Relaxed structures from a DFT study of cyclo[CCHCHCHCH] adsorbed on Si-terminated Mo5Si3(110)

They can include metastable forms and reference structures, such as a clean host or a free molecule. Learned potentials proposed many of the starting structures, and made any amorphous part.

A slab (C5H4Mo30Si24), relaxed in rev-vdW-DF2 with the first 21 atoms held:
63
Lattice="10.0396 0 0 -0.743 10.012 0 0 0 22.5" pbc="T T F"
Si 9.141 0.834 6
Si 7.344 2.503 6
Si 5.547 4.172 6
Si 3.75 5.84 6
Si 1.953 7.509 6
Si 0.156 9.178 6
Mo 6.842 0.161 7.01
Mo 1.4 1.508 7.01
Mo 3.248 3.498 7.01
Mo 7.846 4.845 7.01
Mo -0.346 6.835 7.01
Mo 4.251 8.183 7.01
Si 4.121 0.834 7.129
Si 0.527 4.172 7.129
Si 6.973 7.509 7.129
Mo 8.93 2.409 8.058
Mo 5.758 2.597 8.058
Mo 5.335 5.746 8.058
Mo 2.164 5.935 8.058
Mo 1.741 9.083 8.058
Mo 8.61 9.272 8.058
Mo 5.016 0.021 9.415
Si 0.745 0.831 9.39
Si 7.481 0.843 9.409
Mo 3.235 1.651 9.409
Mo 1.407 3.353 9.428
Si 3.876 4.171 9.377
Si 7.229 4.154 9.393
Mo -0.352 4.992 9.435
Mo 7.851 6.689 9.427
Si 0.266 7.518 9.38
Si 3.63 7.51 9.373
Mo 6.096 8.335 9.421
Mo 5.718 2.598 10.749
Mo 5.349 5.776 10.729
Mo 2.151 5.916 10.732
Mo 1.768 9.088 10.71
Mo 8.944 2.427 10.829
Mo 8.589 9.233 10.789
Mo 1.508 1.534 11.709
Mo 3.23 3.49 11.732
Mo 7.869 4.938 11.738
Mo -0.355 6.811 11.737
Mo 4.265 8.195 11.723
Mo 6.777 0.132 11.782
Si 4.12 0.839 11.78
Si 0.533 4.168 11.842
Si 6.966 7.525 11.831
Si 7.272 2.614 12.737
Si 0.253 9.185 12.748
Si 9.291 0.813 12.751
Si 5.539 4.237 12.756
Si 3.743 5.855 12.763
Si 1.97 7.502 12.755
C 7.245 1.276 14.032
H 5.266 0.295 14.312
C 6.35 0.243 14.383
C 8.607 0.872 14.554
H 9.167 1.649 15.097
C 6.33 9.251 15.143
C 7.641 9.609 15.256
H 5.876 8.34 15.533
H 8.421 9.051 15.772

A slab (C5H4Mo30Si24), relaxed in rev-vdW-DF2 with the first 21 atoms held:
63
Lattice="10.0396 0 0 -0.743 10.012 0 0 0 22.5" pbc="T T F"
Si 9.141 0.834 6
Si 7.344 2.503 6
Si 5.547 4.172 6
Si 3.75 5.84 6
Si 1.953 7.509 6
Si 0.156 9.178 6
Mo 6.842 0.161 7.01
Mo 1.4 1.508 7.01
Mo 3.248 3.498 7.01
Mo 7.846 4.845 7.01
Mo -0.346 6.835 7.01
Mo 4.251 8.183 7.01
Si 4.121 0.834 7.129
Si 0.527 4.172 7.129
Si 6.973 7.509 7.129
Mo 8.93 2.409 8.058
Mo 5.758 2.597 8.058
Mo 5.335 5.746 8.058
Mo 2.164 5.935 8.058
Mo 1.741 9.083 8.058
Mo 8.61 9.272 8.058
Si 0.769 0.839 9.365
Si 7.452 0.827 9.386
Mo 3.229 1.665 9.421
Mo 1.402 3.365 9.418
Si 3.869 4.178 9.368
Si 7.21 4.17 9.38
Mo -0.358 5.002 9.422
Mo 7.852 6.697 9.419
Si 0.285 7.526 9.38
Si 3.636 7.512 9.373
Mo 6.08 8.338 9.442
Mo 4.986 0.023 9.566
Mo 8.921 2.424 10.692
Mo 5.333 5.747 10.728
Mo 2.157 5.956 10.706
Mo 1.8 9.143 10.74
Mo 8.601 9.285 10.736
Mo 5.722 2.539 10.751
Mo 1.367 1.553 11.7
Mo 3.223 3.555 11.715
Mo 7.845 4.851 11.723
Mo -0.344 6.844 11.721
Si 0.517 4.192 11.828
Si 7.014 7.468 11.798
Mo 4.29 8.117 11.834
Mo 6.932 0.112 11.853
Si 3.972 1.032 12.01
Si 7.358 2.533 12.739
Si 5.544 4.15 12.749
Si 1.93 7.519 12.744
Si 0.18 9.195 12.743
Si 9.198 0.891 12.778
Si 3.737 5.816 12.794
C 4.697 9.352 13.484
C 4.389 0.377 13.828
H 2.667 9.964 14.115
C 5.822 9.663 14.28
H 6.677 9.005 14.436
C 4.985 1.225 14.876
C 6.25 0.791 15.139
H 4.467 2.047 15.37
H 6.929 1.208 15.883

A slab (C5H4Mo30Si24), relaxed in rev-vdW-DF2 with the first 21 atoms held:
63
Lattice="10.0396 0 0 -0.743 10.012 0 0 0 22.5" pbc="T T F"
Si 9.141 0.834 6
Si 7.344 2.503 6
Si 5.547 4.172 6
Si 3.75 5.84 6
Si 1.953 7.509 6
Si 0.156 9.178 6
Mo 6.842 0.161 7.01
Mo 1.4 1.508 7.01
Mo 3.248 3.498 7.01
Mo 7.846 4.845 7.01
Mo -0.346 6.835 7.01
Mo 4.251 8.183 7.01
Si 4.121 0.834 7.129
Si 0.527 4.172 7.129
Si 6.973 7.509 7.129
Mo 8.93 2.409 8.058
Mo 5.758 2.597 8.058
Mo 5.335 5.746 8.058
Mo 2.164 5.935 8.058
Mo 1.741 9.083 8.058
Mo 8.61 9.272 8.058
Mo 5.004 0.013 9.433
Si 0.78 0.815 9.39
Si 7.471 0.828 9.378
Mo 3.236 1.651 9.431
Mo 1.41 3.356 9.401
Si 3.874 4.171 9.379
Si 7.226 4.167 9.371
Mo -0.353 5.001 9.426
Mo 7.867 6.687 9.425
Si 3.61 7.519 9.393
Mo 6.095 8.327 9.403
Si 0.275 7.504 9.472
Mo 8.938 2.428 10.712
Mo 5.737 2.574 10.719
Mo 5.363 5.754 10.723
Mo 2.137 5.936 10.751
Mo 1.75 9.101 10.821
Mo 8.617 9.245 10.769
Mo 6.847 0.141 11.733
Mo 1.432 1.649 11.719
Mo 3.229 3.496 11.732
Mo 7.78 4.788 11.749
Mo 4.395 8.229 11.725
Si 4.128 0.845 11.836
Si 0.529 4.188 11.763
Si 6.995 7.515 11.762
Mo 9.536 6.642 12.175
Si 9.159 0.917 12.727
Si 3.818 5.851 12.725
Si 7.328 2.489 12.773
Si 5.525 4.142 12.777
Si 2.188 7.549 12.761
Si 0.171 9.399 12.781
C 0.884 7.182 14.002
C 0.251 5.92 14.236
C 8.665 7.554 14.171
H 0.752 4.958 14.339
H 7.691 8.026 14.308
C -0.075 8.321 14.344
C 8.883 6.152 14.35
H 8.132 5.41 14.62
H 0.078 8.807 15.331

A slab (C5H4Mo30Si24), relaxed in rev-vdW-DF2 with the first 21 atoms held:
63
Lattice="10.0396 0 0 -0.743 10.012 0 0 0 22.5" pbc="T T F"
Si 9.141 0.834 6
Si 7.344 2.503 6
Si 5.547 4.172 6
Si 3.75 5.84 6
Si 1.953 7.509 6
Si 0.156 9.178 6
Mo 6.842 0.161 7.01
Mo 1.4 1.508 7.01
Mo 3.248 3.498 7.01
Mo 7.846 4.845 7.01
Mo -0.346 6.835 7.01
Mo 4.251 8.183 7.01
Si 4.121 0.834 7.129
Si 0.527 4.172 7.129
Si 6.973 7.509 7.129
Mo 8.93 2.409 8.058
Mo 5.758 2.597 8.058
Mo 5.335 5.746 8.058
Mo 2.164 5.935 8.058
Mo 1.741 9.083 8.058
Mo 8.61 9.272 8.058
Mo 5.01 0.009 9.438
Si 0.772 0.831 9.385
Si 7.46 0.826 9.413
Mo 3.236 1.657 9.403
Mo 1.407 3.354 9.427
Si 3.876 4.174 9.385
Si 7.217 4.169 9.385
Mo -0.353 4.989 9.427
Mo 7.858 6.687 9.403
Si 0.282 7.512 9.385
Si 3.634 7.518 9.413
Mo 6.083 8.335 9.438
Mo 8.935 2.415 10.724
Mo 5.76 2.564 10.745
Mo 5.333 5.779 10.745
Mo 2.158 5.928 10.724
Mo 1.775 9.083 10.745
Mo 8.576 9.271 10.745
Mo 1.4 1.517 11.738
Mo 3.239 3.497 11.738
Mo 7.854 4.846 11.738
Mo -0.346 6.827 11.738
Si 4.054 0.897 11.755
Si 0.527 4.172 11.841
Si 7.04 7.446 11.754
Mo 6.82 0.136 11.915
Mo 4.274 8.206 11.913
Si 9.159 0.841 12.773
Si 7.349 2.521 12.773
Si 5.547 4.172 12.752
Si 3.744 5.822 12.773
Si 1.935 7.501 12.773
Si 0.156 9.178 12.752
C 5.175 9.176 13.653
H 6.783 7.673 14.25
H 4.298 0.654 14.251
C 6.01 8.38 14.555
C 4.319 9.949 14.556
C 5.673 8.661 15.867
C 4.625 9.633 15.867
H 4.891 0.041 16.752
H 6.129 8.217 16.751

A slab (C5H4Mo30Si24), relaxed in rev-vdW-DF2 with the first 21 atoms held:
63
Lattice="10.0396 0 0 -0.743 10.012 0 0 0 22.5" pbc="T T F"
Si 9.141 0.834 6
Si 7.344 2.503 6
Si 5.547 4.172 6
Si 3.75 5.84 6
Si 1.953 7.509 6
Si 0.156 9.178 6
Mo 6.842 0.161 7.01
Mo 1.4 1.508 7.01
Mo 3.248 3.498 7.01
Mo 7.846 4.845 7.01
Mo -0.346 6.835 7.01
Mo 4.251 8.183 7.01
Si 4.121 0.834 7.129
Si 0.527 4.172 7.129
Si 6.973 7.509 7.129
Mo 8.93 2.409 8.058
Mo 5.758 2.597 8.058
Mo 5.335 5.746 8.058
Mo 2.164 5.935 8.058
Mo 1.741 9.083 8.058
Mo 8.61 9.272 8.058
Mo 5.01 0.009 9.438
Si 0.772 0.832 9.385
Si 7.46 0.826 9.413
Mo 3.236 1.657 9.403
Mo 1.407 3.354 9.427
Si 3.877 4.175 9.385
Si 7.218 4.169 9.385
Mo -0.353 4.989 9.427
Mo 7.858 6.687 9.403
Si 0.282 7.512 9.385
Si 3.634 7.518 9.413
Mo 6.083 8.335 9.438
Mo 8.936 2.415 10.724
Mo 5.761 2.564 10.745
Mo 5.334 5.78 10.745
Mo 2.159 5.929 10.724
Mo 1.775 9.084 10.745
Mo 8.576 9.272 10.745
Mo 1.4 1.517 11.738
Mo 3.239 3.498 11.738
Mo 7.855 4.846 11.738
Mo -0.346 6.827 11.738
Si 4.054 0.897 11.755
Si 0.527 4.172 11.841
Si 7.04 7.447 11.755
Mo 6.82 0.137 11.913
Mo 4.275 8.207 11.916
Si 9.159 0.842 12.773
Si 7.351 2.522 12.773
Si 5.547 4.172 12.752
Si 3.745 5.822 12.773
Si 1.935 7.502 12.773
Si 0.155 9.178 12.752
C 5.177 9.18 13.654
H 4.315 0.674 14.251
H 6.799 7.692 14.252
C 6.038 8.412 14.557
C 4.346 9.981 14.557
C 5.739 8.735 15.868
C 4.691 9.707 15.868
H 4.984 0.145 16.752
H 6.221 8.32 16.752
